Relaxed crystal structures

BaCa2Pd (Cmcm), relaxed in r2SCAN+rVV10:
{"group": "Cmcm", "cell": {"a": 4.238, "b": 13.578, "c": 9.848}, "sites": [["Ba", "4c", 0, 0.0752, 0.25], ["Ca", "8f", 0, 0.3447, 0.0705], ["Pd", "4c", 0, 0.7533, 0.25]]}

BaCa2Au4 (Immm), relaxed in r2SCAN+rVV10:
{"group": "Immm", "cell": {"a": 4.055, "b": 4.55, "c": 19.762}, "sites": [["Ba", "2a", 0, 0, 0], ["Ca", "4j", 0.5, 0, 0.3116], ["Au", "4i", 0, 0, 0.4276], ["Au", "4j", 0.5, 0, 0.1587]]}

BaCa2Ga2Al3 (P63/mmc), relaxed in r2SCAN+rVV10:
{"group": "P6_3/mmc", "cell": {"a": 5.654, "c": 13.867}, "sites": [["Ba", "2a", 0, 0, 0], ["Ca", "4f", "1/3", "2/3", 0.1258], ["Ga", "4f", "1/3", "2/3", 0.6011], ["Al", "6h", 0.8377, 0.6754, 0.25]]}

Ba2Ca3Mg2 (Cmmm), relaxed in r2SCAN+rVV10:
{"group": "Cmmm", "cell": {"a": 4.189, "b": 34.449, "c": 4.075}, "sites": [["Ba", "4i", 0, 0.1928, 0], ["Ca", "2c", 0.5, 0, 0.5], ["Ca", "4i", 0, 0.0735, 0], ["Mg", "4j", 0, 0.3759, 0.5]]}

Ba2Ca3Mg2 (I4/mmm), relaxed in r2SCAN+rVV10:
{"group": "I4/mmm", "cell": {"a": 4.209, "c": 33.123}, "sites": [["Ca", "2a", 0, 0, 0], ["Ca", "4e", 0, 0, 0.4268], ["Mg", "4e", 0, 0, 0.1237], ["Ba", "4e", 0, 0, 0.3056]]}

Ba2Ca3Mg2 (Cmmm), relaxed in PBEsol:
{"group": "Cmmm", "cell": {"a": 4.117, "b": 34.002, "c": 4.013}, "sites": [["Ba", "4i", 0, 0.1941, 0], ["Ca", "2c", 0.5, 0, 0.5], ["Ca", "4i", 0, 0.0739, 0], ["Mg", "4j", 0, 0.3742, 0.5]]}

Ba3Ca4Sn4 (Immm), relaxed in r2SCAN+rVV10:
{"group": "Immm", "cell": {"a": 5.313, "b": 8.387, "c": 17.804}, "sites": [["Ba", "2a", 0, 0, 0], ["Ba", "4j", 0.5, 0, 0.3895], ["Ca", "8l", 0, 0.2903, 0.3261], ["Sn", "4h", 0, 0.1805, 0.5], ["Sn", "4i", 0, 0, 0.2105]]}

Ba2Ca2Zn (I4/mmm), relaxed in r2SCAN+rVV10:
{"group": "I4/mmm", "cell": {"a": 4.072, "c": 25.848}, "sites": [["Ba", "4e", 0, 0, 0.4264], ["Ca", "4e", 0, 0, 0.1987], ["Zn", "2a", 0, 0, 0]]}

BaCa3 (P63/mmc), relaxed in r2SCAN+rVV10:
{"group": "P6_3/mmc", "cell": {"a": 8.182, "c": 6.615}, "sites": [["Ba", "2c", "1/3", "2/3", 0.25], ["Ca", "6h", 0.8377, 0.6754, 0.25]]}

Ba5Sr4Ca4 (I4/m), relaxed in r2SCAN+rVV10:
{"group": "I4/m", "cell": {"a": 17.434, "c": 4.7}, "sites": [["Ba", "2a", 0, 0, 0], ["Ba", "8h", 0.2939, 0.4534, 0], ["Sr", "8h", 0.1502, 0.2458, 0], ["Ca", "8h", 0.0714, 0.599, 0]]}
